Relaxed surfaces of TiHf2O6 (Pbcn)

Miller indices refer to the conventional cell with roughly a = 14.4 Å, b = 5.6 Å, c = 5.1 Å. A slab's termination, or an adsorbate's site, needn't be the most stable one. Unless it was free, the lattice is the bulk crystal's, which may come from another functional.

A (311) slab (32 Hf, 96 O and 16 Ti atoms), relaxed in r2SCAN+rVV10:
144
Lattice="7.5148 0 0 2.761 18.3056 0 0 0 26.5971" pbc="T T F"
O 2.357 10.788 7.491
O 6.314 4.459 7.777
O 3.644 13.261 7.852
O 4.087 0.649 7.954
O 6.787 9.856 7.968
O 3.363 3.683 8.078
O 7.347 7.019 8.073
O 5.793 16.236 8.078
O 2.969 16.08 8.158
O 8.09 13.039 8.396
O 4.593 6.818 8.542
Hf 3.957 11.402 8.503
Ti 6.137 8.243 8.581
O 1.178 0.505 8.659
Hf 8.33 10.953 8.671
Hf 2.743 1.954 8.797
Hf 7.873 5.178 8.764
Hf 2.224 14.297 8.778
Ti 7.238 17.409 8.827
O 0.883 3.094 8.892
Hf 4.758 4.767 8.926
O 4.291 9.276 8.896
O 8.022 15.574 8.902
Hf 6.405 14.315 9.03
Ti 4.257 16.863 9.04
Hf 6.979 1.675 9.241
Ti 3.101 7.876 9.276
O 5.661 12.363 9.433
O 2.144 6.129 9.511
O 1.587 8.997 9.522
O 8.819 18.194 9.678
O 5.346 2.776 9.795
O 2.609 11.704 9.906
O 4.693 15.039 9.937
O 6.023 17.674 10.163
O 6.602 5.323 10.253
O 6.441 8.385 10.405
O 7.665 10.894 10.72
O 2.858 2.156 10.775
O 2.281 14.279 10.802
O 3.487 16.931 10.925
O 3.969 4.744 10.972
O 7.041 13.997 10.989
O 3.429 7.685 11.077
O 7.48 1.551 11.155
Hf 8.278 8.98 11.407
Hf 6.237 12.115 11.447
Ti 2.576 5.836 11.461
O 4.706 10.716 11.491
Hf 4.673 2.828 11.744
O 1.257 4.491 11.652
Ti 4.006 15.097 11.691
Hf 9.478 17.942 11.727
Hf 5.031 8.774 11.84
O 8 16.534 11.797
O 8.358 6.964 11.876
Hf 2.915 11.921 11.893
O 4.44 13.275 11.936
O 4.933 0.847 12.118
Ti 7.034 5.604 12.069
Ti 8.436 14.743 12.109
Hf 1.445 2.556 12.225
Hf 6.202 17.732 12.171
O 2.209 10 12.386
O 5.637 6.731 12.537
O 6.226 3.82 12.566
O 8.798 12.804 12.732
O 5.391 15.894 12.652
O 1.911 0.555 12.849
O 6.78 9.313 12.842
O 2.592 15.379 13.036
O 3.22 3.084 13.243
O 2.966 6.099 13.354
O 6.356 12.11 13.562
O 4.275 8.627 13.748
O 9.682 18.175 13.755
O 3.556 11.594 13.945
O 7.664 14.684 13.865
O 7.475 5.363 14.031
O 0.549 2.452 14.06
O 6.738 17.488 14.211
Hf 4.742 6.627 14.373
Hf 2.745 9.756 14.426
Ti 6.667 3.579 14.528
O 8.768 8.335 14.479
Ti 8.026 12.746 14.488
O 5.343 2.218 14.721
O 4.507 14.213 14.661
Hf 6.032 15.568 14.704
Hf 1.155 0.408 14.757
O 8.462 10.954 14.8
O 4.929 4.691 14.946
Hf 1.513 6.355 14.853
Hf 6.984 9.546 14.87
Ti 4.941 12.391 14.906
Ti 3.61 3.347 15.136
Hf 2.71 15.374 15.15
O 4.241 16.773 15.106
Hf 5.423 0.202 15.19
O 6.221 7.632 15.442
O 2.757 1.497 15.52
O 2.217 4.438 15.625
O 9.421 13.491 15.608
O 5.46 10.557 15.672
O 3.329 7.026 15.822
O 6.666 13.209 15.795
O 8.797 16.594 15.877
O 7.26 0.798 16.192
O 7.099 3.86 16.344
O 2.924 9.815 16.434
O 4.254 12.449 16.66
O 6.338 15.784 16.691
O 8.355 6.406 16.802
O 7.643 9.294 16.919
O 4.599 0.186 17.075
O 4.042 3.053 17.086
O 3.286 15.125 17.164
Ti 3.086 1.307 17.321
Hf 6.722 7.508 17.357
Ti 4.69 10.625 17.557
Hf 2.542 13.174 17.567
Hf 1.428 4.416 17.671
O 5.303 6.088 17.705
O 8.44 11.914 17.695
O 4.656 18.213 17.701
Hf 5.828 4.004 17.833
Hf 3.443 7.229 17.8
Ti 1.709 10.079 17.77
Hf 6.723 13.192 17.819
O 5.008 8.678 17.938
Hf 8.132 16.535 17.926
Ti 7.564 0.939 18.016
O 1.593 2.365 18.055
Hf 4.99 16.086 18.094
O 8.372 14.449 18.201
O 5.978 11.408 18.439
O 6.354 2.163 18.524
O 2.823 5.5 18.519
O 3.154 11.252 18.52
O 2.099 8.534 18.643
O 9.675 17.633 18.629
O 5.303 14.227 18.745
O 7.387 4.723 18.82
O 6.59 16.7 19.107

A (312) slab (40 Hf, 120 O and 20 Ti atoms), relaxed in r2SCAN+rVV10:
180
Lattice="12.193 0 0 -2.9299 16.0286 0 0 0 25.5758" pbc="T T F"
O 4.326 8.32 7.311
O -0.675 13.454 7.477
O 9.334 2.734 7.579
O 9.055 5.582 7.792
O 4.352 11.391 7.844
O 2.302 13.98 7.904
O 2.247 0.55 7.96
O 7.787 8.26 8.102
Hf 3.131 9.707 8.135
O 1.408 8.698 8.218
O 0.701 3.149 8.302
O 6.464 3.41 8.278
Ti 8.203 4.023 8.272
Hf 5.774 7.518 8.389
Ti 0.808 13.016 8.376
Hf 10.914 2.168 8.604
O 9.287 10.879 8.562
Hf -1.58 14.921 8.59
O 7.015 0.342 8.73
O 8.714 13.978 8.697
O 1.8 11.389 8.775
O 1.729 5.942 8.913
Hf 9.461 7.136 8.951
O 12.084 0.582 9.144
Hf 2.446 2.119 9.123
Hf 7.592 10.073 9.057
Ti 4.949 12.515 9.086
Hf 2.345 15.576 9.11
O 6.863 5.987 9.207
O -0.767 6.329 9.158
Ti 0.308 4.743 9.254
O 4.423 1.394 9.353
O -1.397 8.743 9.356
O 6.652 11.862 9.395
O 5.81 14.226 9.439
O 5.738 9.083 9.498
O 0.459 14.524 9.491
O 3.639 3.873 9.562
O 10.862 3.772 9.691
Hf 0.535 7.876 9.728
O 4.342 6.818 9.823
Hf 5.693 2.889 10.026
Ti 7.742 13.464 10.046
O 9.662 1.454 10.097
O 8.207 3.983 10.125
O 3.183 9.536 10.1
Hf -1.759 10.631 10.133
O -0.312 12.137 10.058
Ti 3.002 5.531 10.226
Hf 5.268 16.022 10.265
O 4.002 12.128 10.563
O -1.737 14.76 10.605
O 8.401 9.513 10.718
O 1.887 1.427 10.845
O 1.192 4.363 10.805
O 8.985 6.662 10.786
Hf 1.895 11.152 10.812
O 3.217 15.022 10.827
O 8.962 12.263 10.93
Ti 7.177 5.772 10.976
O 0.485 9.659 10.993
O 7.04 1.692 11.129
Hf -0.057 0.403 11.194
O 1.968 7.121 11.159
Hf 4.508 8.439 11.188
Ti -0.257 13.761 11.244
O 7.725 15.039 11.192
O 5.815 4.5 11.298
Hf 9.613 3.245 11.379
O 6.395 7.366 11.624
O 1.519 12.931 11.743
O 11.52 2.221 11.88
O 5.712 9.925 11.918
O 4.383 2.384 12.014
O -0.881 7.469 11.992
O 0.679 15.239 12.028
O 10.814 4.722 12.086
O 6.498 12.983 12.11
O 3.34 5.294 12.167
O -1.858 10.388 12.199
Hf 4.963 11.734 12.436
O 5.426 15.713 12.35
O 8.302 5.032 12.521
Ti 9.997 6.355 12.548
Hf 7.502 8.96 12.499
O 3.108 10.65 12.467
Ti 2.499 14.486 12.518
Hf 3.013 1.054 12.632
Hf 0.413 3.827 12.641
O -1.074 12.986 12.682
O 1.074 0.055 12.894
Hf -0.413 9.214 12.935
Hf 9.18 11.987 12.944
Ti 2.196 6.686 13.027
Hf 7.23 1.307 13.139
O 9.085 2.391 13.108
Hf 4.691 4.081 13.077
O 3.891 8.009 13.055
Ti 6.764 14.583 13.057
O 3.837 13.356 13.226
O 1.858 2.653 13.377
O 8.853 7.747 13.409
O 5.695 0.058 13.466
O 1.379 8.319 13.49
O 8.585 13.83 13.548
O 0.881 5.572 13.584
O 7.81 10.657 13.562
O 6.481 3.116 13.657
O 0.673 10.82 13.696
O 10.674 0.11 13.833
O 5.798 5.675 13.952
Hf 2.58 9.796 14.197
O 6.378 8.541 14.277
Ti -2.672 15.308 14.332
Hf 7.685 4.602 14.388
O 10.225 5.92 14.417
O 5.153 11.348 14.447
Hf 0.057 12.638 14.381
O 1.538 14.031 14.384
O 3.231 0.778 14.646
O -0.485 3.382 14.583
Ti 5.016 7.269 14.6
O -1.887 11.614 14.731
O 6.046 14.047 14.749
Hf 10.298 1.889 14.764
O 3.208 6.379 14.79
O -1.192 8.678 14.771
O 3.792 3.528 14.858
O 8.191 0.913 15.013
O -1.193 14.309 14.971
Ti 9.191 7.51 15.35
Hf 3.995 13.048 15.311
Hf 1.759 2.41 15.443
O 0.312 0.904 15.518
O 9.01 3.505 15.476
O 3.986 9.058 15.451
Hf 6.5 10.152 15.549
O 2.531 11.587 15.479
Ti 1.521 15.605 15.53
Hf -0.535 5.165 15.848
O 7.851 6.223 15.753
O 1.331 9.269 15.885
O 8.554 9.168 16.014
O 6.455 3.958 16.078
O 8.804 14.546 16.084
O 3.453 14.844 16.137
O 5.541 1.179 16.181
O 1.397 4.298 16.22
O 7.77 11.647 16.223
Ti -0.308 8.298 16.321
O 0.767 6.712 16.418
O 5.33 7.054 16.369
O 0.109 12.459 16.431
Ti 7.244 0.525 16.49
Hf 4.601 2.967 16.519
Hf 9.747 10.922 16.452
Hf 6.918 13.494 16.466
Hf 2.732 5.905 16.625
O 10.464 7.099 16.662
O 10.393 1.651 16.801
O 5.178 12.699 16.845
O 0.549 15.091 16.879
O 2.906 2.162 17.014
Hf 1.279 10.873 16.972
Hf -1.35 14.148 16.986
Ti 11.385 0.025 17.2
Hf 6.419 5.523 17.187
Ti 3.99 9.018 17.304
O 5.729 9.631 17.298
O -0.701 9.892 17.274
Hf 9.062 3.334 17.441
O 10.785 4.343 17.358
O 4.406 4.781 17.474
O -2.247 12.491 17.616
O 7.841 1.65 17.732
O 6.961 15.089 17.672
O 3.138 7.459 17.784
O 2.859 10.307 17.996
O -2.255 15.615 18.099
O 7.867 4.721 18.265

A (311) slab (32 Hf, 96 O and 16 Ti atoms), relaxed in r2SCAN+rVV10:
144
Lattice="7.5148 0 0 2.761 18.3056 0 0 0 27.526" pbc="T T F"
O 3.012 6.284 7.985
O 9.514 14.301 7.967
O 9.688 18.238 8.222
O 4.258 8.743 8.391
O 6.96 14.252 8.351
O 0.454 2.492 8.531
O 7.46 5.339 8.474
O 6.717 17.535 8.478
O 3.728 11.698 8.662
Ti 8.351 13.195 8.838
O 1.294 8.517 8.945
O 8.388 11.167 8.869
O 5.245 2.293 9.015
Hf 4.591 6.838 9.03
Ti 6.779 3.728 9.069
Hf 2.894 9.929 9.092
Hf 0.99 0.649 9.192
Hf 1.49 6.401 9.196
Hf 6.061 15.826 9.229
O 4.236 16.871 9.214
O 4.938 4.741 9.344
Hf 5.372 0.236 9.362
O 4.505 14.34 9.38
Hf 2.729 15.441 9.426
Hf 7.176 9.648 9.648
Ti 3.747 3.289 9.749
Ti 4.859 12.571 9.786
O 2.784 1.598 9.946
O 6.348 7.781 9.924
O 2.246 4.45 9.993
O 8.626 16.519 10.167
O 5.459 10.568 10.286
O 9.278 13.753 10.324
O 3.29 7.069 10.47
O 6.645 12.878 10.491
O 7.252 0.745 10.711
O 7.089 3.825 10.891
O 2.899 9.95 11.101
O 8.346 6.32 11.24
O 6.239 15.883 11.214
O 4.603 0.192 11.417
O 4.06 12.421 11.435
O 7.743 9.402 11.512
O 4.082 3.113 11.555
O 3.261 15.423 11.61
Hf 1.459 4.376 11.887
Ti 3.226 1.274 11.989
O 5.411 6.107 12.014
Hf 6.907 7.49 11.966
Ti 4.675 10.46 12.021
Hf 8.081 16.59 12.144
O 4.668 18.22 12.094
Hf 2.573 13.582 12.218
O 1.502 2.374 12.323
O 5.049 8.686 12.313
O 8.689 11.988 12.326
Hf 5.69 4.147 12.367
Hf 6.843 13.151 12.447
Ti 0.172 0.993 12.519
Hf 3.586 7.205 12.459
Ti 1.648 10.232 12.622
O 8.274 14.621 12.621
Hf 4.806 16.269 12.623
O 2.917 5.34 12.917
O 6.314 2.15 13.03
O 6.004 11.325 13.031
O 9.594 17.579 13.046
O 1.982 8.219 13.185
O 5.28 14.257 13.221
O 7.479 4.726 13.297
O 3.308 10.676 13.489
O 6.641 16.811 13.691
O 3.634 1.495 13.835
O 6.968 7.63 14.037
O 2.796 13.58 14.229
O 4.996 4.049 14.305
O 8.294 10.087 14.341
O 0.682 0.727 14.48
O 4.272 6.981 14.495
O 3.961 16.156 14.496
O 7.358 12.965 14.609
Hf 5.469 2.037 14.903
O 2.002 3.685 14.905
Ti 8.628 8.074 14.904
Ti 10.103 17.312 15.007
Hf 3.433 5.155 15.079
Hf 6.69 11.1 15.067
O 1.587 6.318 15.2
O 5.226 9.619 15.213
Hf 4.586 14.159 15.159
O 8.774 15.932 15.203
Hf 7.703 4.724 15.308
O 5.608 0.085 15.432
Hf 2.194 1.716 15.382
Ti 5.601 7.846 15.505
O 4.864 12.199 15.512
Ti 7.049 17.032 15.537
Hf 3.369 10.816 15.56
Hf 8.817 13.93 15.639
O 7.015 2.883 15.916
O 2.532 8.904 16.014
O 6.194 15.193 15.971
O 6.216 5.885 16.091
O 5.673 18.114 16.109
O 4.037 2.423 16.312
O 1.93 11.985 16.286
O 7.377 8.355 16.425
O 3.187 14.48 16.635
O 3.024 17.561 16.815
O 3.631 5.427 17.035
O 6.985 11.237 17.056
O 0.998 4.553 17.202
O 4.816 7.737 17.24
O 1.65 1.787 17.359
O 8.03 13.855 17.533
O 3.928 10.525 17.602
O 7.491 16.707 17.58
Ti 5.417 5.735 17.74
Ti 6.529 15.017 17.777
Hf 3.1 8.658 17.878
Hf 7.547 2.865 18.1
O 5.771 3.965 18.146
O 5.338 13.565 18.182
Hf 4.904 18.069 18.164
O 6.04 1.435 18.312
Hf 4.214 2.48 18.297
Hf 8.785 11.904 18.33
Hf 9.286 17.656 18.334
Hf 7.382 8.376 18.434
Hf 5.685 11.467 18.496
Ti 3.496 14.577 18.457
O 5.031 16.013 18.511
O 8.982 9.788 18.581
Ti 1.925 5.111 18.688
O 1.888 7.138 18.657
O 6.548 6.607 18.864
O 3.559 0.771 19.048
O 9.821 15.813 18.995
O 6.018 9.562 19.135
O 2.816 12.967 19.052
O 3.315 4.054 19.175
O 0.587 0.068 19.304
O 7.264 12.021 19.541
O 0.761 4.004 19.559

A (411) slab (32 Hf, 96 O and 16 Ti atoms), relaxed in r2SCAN+rVV10:
144
Lattice="7.5148 0 0 -1.3286 20.8123 0 0 0 25.9315" pbc="T T F"
O 0.556 17.758 7.582
O 2.748 20.443 7.754
O 5.952 20.607 7.866
O 0.569 2.698 8.17
O 0.659 14.032 8.382
Ti 0.6 15.888 8.423
O 3.336 6.697 8.492
Hf 2.187 18.649 8.473
O 5.341 2.607 8.642
O 0.189 5.57 8.562
O 6.176 16.463 8.643
O 2.401 16.422 8.734
Hf -1.143 18.546 8.67
Hf 5.532 0.512 8.763
Hf 1.205 0.941 8.881
Ti 7.01 3.951 8.976
O 1.334 8.799 9.2
O 4.409 19.024 9.23
O 0.504 19.69 9.193
O 4.746 9.17 9.254
O 6.38 12.09 9.283
Hf 1.607 6.76 9.461
O 2.883 1.898 9.57
Ti 3.85 3.573 9.605
O 3.655 11.793 9.571
O 5.241 4.932 9.798
Hf 4.785 7.111 9.805
Hf 2.945 9.937 9.851
Ti 0.471 13 9.912
Hf -0.587 9.923 10.013
O 1.088 11.237 9.98
O 7.254 1.059 10.148
O 2.452 4.712 10.126
O 4.445 14.538 10.24
O 0.471 15.835 10.218
O 6.616 7.911 10.349
Ti 4.954 12.67 10.397
O 2.273 18.36 10.423
O 4.711 0.201 10.646
O -1.015 18.099 10.643
Hf 5.932 15.831 10.677
O -0.103 3.845 10.76
O 3.217 7.603 10.905
Hf 2.515 15.819 10.851
O 1.91 13.836 11.062
O 4.254 16.937 11.244
O 4.2 3.083 11.303
O 5.656 10.867 11.285
O -0.814 13.667 11.295
O 1.915 0.155 11.38
O 0.9 6.419 11.412
Hf 4.088 18.966 11.395
Ti 3.429 1.242 11.475
Hf 0.665 18.869 11.537
O 3.025 10.067 11.829
O 0.257 9.444 11.883
Ti 0.208 1.171 11.997
Hf 5.767 4.339 12
Hf 1.588 4.532 12.02
O 5.395 6.379 12.03
O 5.567 20.213 12.108
O 1.345 16.93 12.202
O 1.637 2.476 12.386
O 4.384 12.649 12.376
Hf -0.396 7.562 12.46
O 6.341 2.213 12.551
O 2.461 19.498 12.641
O 6.286 15.955 12.732
Ti 4.721 10.581 12.845
O 3.201 15.251 12.883
O 2.985 5.561 13.048
Hf 3.62 7.474 12.96
O 5.243 8.8 12.972
O 0.943 12.013 12.959
Hf 2.566 13.339 12.971
Ti 1.465 10.232 13.087
O -0.1 4.857 13.199
O 3.725 1.314 13.291
O -0.155 18.599 13.381
Hf 6.582 13.25 13.472
O 4.549 18.336 13.545
O 1.802 8.163 13.556
O 4.841 3.882 13.729
O 0.619 0.599 13.824
O 0.791 14.433 13.902
Hf 4.599 16.28 13.912
Hf 0.419 16.474 13.931
Ti 5.978 19.641 13.934
O 5.929 11.368 14.049
O 3.161 10.746 14.102
Hf 5.521 1.943 14.395
Hf 2.098 1.846 14.537
O 5.286 14.393 14.52
Ti 2.757 19.57 14.457
O 7 7.145 14.637
O 0.53 9.946 14.647
O 1.986 17.729 14.628
O 4.271 20.657 14.551
O 1.932 3.875 14.687
O 4.276 6.976 14.87
O 2.969 13.21 15.026
Hf 3.672 4.993 15.081
O 6.289 16.967 15.171
O 7.202 2.714 15.288
Hf 0.254 4.981 15.254
O 1.475 20.611 15.286
O 3.913 2.452 15.509
Ti 1.233 8.142 15.534
O -0.429 12.901 15.583
O 5.716 4.977 15.713
O 1.741 6.275 15.692
O 3.734 16.1 15.806
O -1.068 19.754 15.783
Hf 6.773 10.89 15.919
Ti 5.716 7.812 16.02
O 5.098 9.575 15.951
Hf 3.241 10.876 16.08
Hf 1.402 13.701 16.126
O 0.945 15.88 16.133
Ti 2.336 17.24 16.327
O 2.531 9.019 16.36
O 3.304 18.914 16.361
Hf 4.579 14.052 16.471
O -0.194 8.723 16.648
O 5.682 1.122 16.738
O 1.777 1.789 16.702
O 1.44 11.642 16.678
O 4.852 12.013 16.732
Ti -0.824 16.861 16.956
Hf 4.981 19.871 17.051
O 3.785 4.39 17.197
Hf 0.654 20.3 17.169
Hf 7.329 2.266 17.261
O 0.01 4.35 17.289
O 0.845 18.206 17.289
O 2.85 14.115 17.439
O 5.997 15.242 17.369
Hf 3.999 2.164 17.458
Ti 5.586 4.924 17.509
O 5.527 6.78 17.55
O 5.617 18.114 17.761
O 0.234 0.205 18.065
O 3.438 0.369 18.177
O 5.631 3.055 18.349

A (110) slab (16 Hf, 48 O and 8 Ti atoms), relaxed in r2SCAN+rVV10:
72
Lattice="5.0735 0 0 0 15.4841 0 0 0 25.1115" pbc="T T F"
O 0.031 7.192 7.641
O 2.506 14.934 7.641
O 2.615 5.333 8.258
O 4.995 13.075 8.258
Hf 3.565 0.946 8.485
Hf 4.046 8.688 8.485
O 2.357 2.518 8.651
O 0.179 10.26 8.651
Ti 1.261 6.424 8.753
Ti 1.275 14.166 8.753
O 4.781 2.692 8.975
O 2.83 10.434 8.975
O 0.33 0.272 9.088
O 2.207 8.014 9.088
Hf 3.586 4.209 9.609
Hf 4.024 11.951 9.609
O 0.331 5.299 9.893
O 2.206 13.041 9.893
O 2.84 0.459 10.23
Hf 1.115 1.988 10.218
O 4.77 8.201 10.23
Hf 1.422 9.73 10.218
O 2.889 5.842 10.974
O 4.721 13.584 10.974
O 2.471 3.316 11.125
O 0.066 11.058 11.125
O 5.016 3.394 11.538
O 2.594 11.136 11.538
O 0.301 0.8 11.705
Ti 3.766 7.337 11.707
O 2.236 8.542 11.705
Ti 3.844 15.079 11.707
Hf 1.258 4.889 12.003
Hf 1.279 12.631 12.003
O 0.292 6.583 12.352
O 2.245 14.325 12.352
O 2.829 1.159 12.76
O 4.782 8.901 12.76
Hf 3.795 2.853 13.108
Hf 3.816 10.595 13.108
Ti 1.229 0.405 13.404
O 2.837 6.942 13.406
Ti 1.308 8.147 13.404
O 4.773 14.684 13.406
O 2.479 4.348 13.574
O 0.057 12.09 13.574
O 5.007 4.426 13.986
O 2.603 12.168 13.986
O 0.352 1.9 14.138
O 2.185 9.643 14.138
Hf 3.651 5.754 14.894
O 0.303 7.283 14.882
Hf 3.959 13.496 14.894
O 2.233 15.026 14.882
O 2.868 2.443 15.218
O 4.742 10.185 15.218
Hf 1.05 3.533 15.503
Hf 1.487 11.275 15.503
O 2.867 7.47 16.024
O 4.744 15.212 16.024
O 2.244 5.05 16.136
O 0.293 12.792 16.136
Ti 3.798 1.318 16.359
Ti 3.812 9.061 16.359
O 4.894 5.224 16.46
O 2.716 12.966 16.46
Hf 1.028 6.796 16.626
Hf 1.509 14.539 16.626
O 0.078 2.409 16.853
O 2.459 10.151 16.853
O 2.568 0.55 17.47
O 5.042 8.293 17.47

A (110) slab (24 Hf, 72 O and 12 Ti atoms), relaxed in r2SCAN+rVV10:
108
Lattice="5.0735 0 0 0 15.4841 0 0 0 30.2877" pbc="T T F"
O 0.038 7.511 7.719
O 2.499 15.253 7.719
O 2.523 5.591 8.263
O 0.014 13.334 8.263
Hf 3.567 1.214 8.593
Hf 4.043 8.956 8.593
O 2.323 2.749 8.726
O 0.213 10.491 8.726
Ti 1.226 6.699 8.851
Ti 1.311 14.441 8.851
O 4.756 2.957 9.105
O 2.854 10.699 9.105
O 0.311 0.534 9.258
O 2.226 8.276 9.258
Hf 3.533 4.506 9.605
Hf 4.077 12.248 9.605
O 0.191 5.608 9.883
O 2.346 13.35 9.883
O 2.806 0.691 10.346
Hf 1.105 2.276 10.337
O 4.804 8.433 10.346
Hf 1.432 10.018 10.337
O 2.77 6.128 10.943
O 4.84 13.87 10.943
O 2.518 3.594 11.142
O 0.019 11.336 11.142
O 0.093 3.669 11.706
Ti 3.745 7.548 11.702
O 2.444 11.411 11.706
Ti 3.866 15.29 11.702
O 0.228 1.109 11.911
O 2.309 8.851 11.911
Hf 1.498 5.079 12.261
Hf 1.039 12.821 12.261
O 0.086 6.6 12.585
O 2.45 14.342 12.585
O 2.919 1.255 12.883
O 4.691 8.997 12.883
Hf 4.151 2.82 13.26
Hf 3.459 10.562 13.26
O 2.691 6.904 13.385
O 4.919 14.647 13.385
Ti 1.335 0.479 13.554
Ti 1.201 8.221 13.554
O 2.814 4.355 13.652
O 4.796 12.097 13.652
O 0.284 4.527 14.173
O 2.252 12.269 14.173
O 0.676 2.034 14.324
O 1.861 9.776 14.324
Hf 4.067 6.069 14.709
Hf 3.543 13.811 14.709
O 0.645 7.298 15.04
O 1.891 15.04 15.04
O 3.182 2.429 15.247
O 4.428 10.171 15.247
Hf 1.53 3.657 15.579
Hf 1.006 11.4 15.579
O 3.213 7.693 15.963
O 4.397 15.435 15.963
O 2.821 5.2 16.115
O 4.789 12.942 16.115
O 0.277 5.372 16.636
O 2.26 13.114 16.636
Ti 3.738 1.506 16.733
Ti 3.872 9.248 16.733
O 0.154 2.822 16.903
O 2.383 10.564 16.903
Hf 1.614 6.907 17.028
Hf 0.922 14.649 17.028
O 2.154 0.729 17.405
O 0.383 8.472 17.405
O 2.623 3.127 17.702
O 4.987 10.869 17.702
Hf 4.035 4.648 18.026
Hf 3.575 12.39 18.026
O 4.846 0.876 18.377
O 2.764 8.618 18.377
Ti 1.208 2.179 18.586
O 2.63 6.058 18.582
Ti 1.329 9.921 18.586
O 4.981 13.8 18.582
O 5.055 6.133 19.146
O 2.555 13.875 19.146
O 0.233 3.599 19.345
O 2.304 11.341 19.345
O 2.267 1.294 19.942
O 0.27 9.036 19.942
Hf 3.641 7.451 19.951
Hf 3.969 15.193 19.951
O 2.728 4.119 20.404
O 4.883 11.861 20.404
Hf 0.997 5.221 20.683
Hf 1.54 12.963 20.683
O 4.762 1.451 21.03
O 2.848 9.193 21.03
O 2.22 6.77 21.183
O 0.317 14.512 21.183
Ti 3.762 3.028 21.436
Ti 3.848 10.77 21.436
O 4.86 6.978 21.562
O 2.75 14.72 21.562
Hf 1.506 0.771 21.695
Hf 1.03 8.513 21.695
O 5.06 4.135 22.025
O 2.551 11.877 22.025
O 2.575 2.216 22.568
O 5.035 9.958 22.568

A (310) slab (24 Hf, 72 O and 12 Ti atoms), relaxed in r2SCAN+rVV10:
108
Lattice="5.0735 0 0 0 22.0367 0 0 0 24.9995" pbc="T T F"
O 1.521 4.74 7.042
O 1.016 15.758 7.042
O 1.036 1.266 7.096
O 0.927 8.473 7.06
O 1.501 12.284 7.096
O 1.61 19.492 7.06
Ti 1.517 2.981 7.698
Hf 1.124 6.598 7.743
Hf 1.333 10.353 7.711
Ti 1.02 13.999 7.698
Hf 1.413 17.617 7.743
Hf 1.204 21.371 7.711
O 3.185 2.555 8.125
O 4.426 13.573 8.125
O 3.105 9.83 8.191
O 4.505 20.848 8.191
O 4.424 6.121 8.336
O 3.186 17.139 8.336
O 0.686 3.273 9.353
O 2.087 6.938 9.441
O 1.851 14.291 9.353
O 0.45 17.957 9.441
O 0.43 10.627 9.457
O 2.107 21.645 9.457
Hf 3.96 2.443 9.938
Hf 3.65 13.462 9.938
Ti 3.797 6.132 10.04
Ti 3.813 17.15 10.04
Hf 3.739 9.702 10.057
Hf 3.871 20.72 10.057
O 3.117 4.383 10.233
O 4.493 15.401 10.233
O 4.748 0.605 10.261
O 4.681 7.936 10.311
O 2.862 11.623 10.261
O 2.929 18.954 10.311
O 2.303 2.001 11.116
O 0.311 5.664 11.079
O 2.014 9.212 11.12
O 0.233 13.02 11.116
O 2.225 16.682 11.079
O 0.523 20.23 11.12
Hf 1.432 3.999 11.339
Ti 1.231 7.524 11.291
Hf 1.105 15.017 11.339
Ti 1.306 18.542 11.291
Hf 1.329 0.27 11.42
Hf 1.208 11.289 11.42
O 2.817 6.543 11.847
O 4.793 17.561 11.847
O 4.866 2.878 11.858
O 2.744 13.897 11.858
O 4.582 10.258 11.985
O 3.028 21.276 11.985
O 0.492 7.595 13.014
O 2.045 18.614 13.014
O 2.329 3.956 13.142
O 0.207 14.974 13.142
O 0.28 0.292 13.153
O 2.257 11.31 13.153
Hf 3.865 6.564 13.58
Hf 3.745 17.583 13.58
Hf 3.968 2.836 13.661
Ti 3.843 10.329 13.709
Hf 3.642 13.854 13.661
Ti 3.767 21.348 13.709
O 2.848 1.171 13.921
O 4.84 4.833 13.883
O 3.06 8.641 13.88
O 4.762 12.189 13.921
O 2.77 15.851 13.883
O 4.551 19.659 13.88
O 2.211 6.229 14.739
O 0.393 9.917 14.688
O 0.326 17.248 14.739
O 2.144 20.936 14.688
O 0.58 2.452 14.766
O 1.956 13.47 14.766
Hf 1.334 8.151 14.942
Hf 1.202 19.17 14.942
Ti 1.26 0.703 14.96
Ti 1.277 11.721 14.96
Hf 1.423 4.391 15.061
Hf 1.113 15.41 15.061
O 4.644 7.226 15.542
O 2.966 18.244 15.542
O 3.222 3.562 15.646
O 2.987 10.915 15.559
O 4.388 14.58 15.646
O 4.624 21.933 15.559
O 1.887 0.713 16.664
O 0.649 11.732 16.664
O 1.968 8.023 16.808
O 0.568 19.041 16.808
O 0.648 4.28 16.874
O 1.889 15.298 16.874
Hf 3.661 0.236 17.257
Ti 4.054 3.854 17.301
Hf 3.741 7.5 17.289
Hf 3.949 11.255 17.257
Ti 3.556 14.872 17.301
Hf 3.87 18.519 17.289
O 3.572 5.569 17.903
O 4.147 9.38 17.94
O 4.038 16.587 17.903
O 3.463 20.398 17.94
O 4.057 2.094 17.957
O 3.553 13.113 17.957
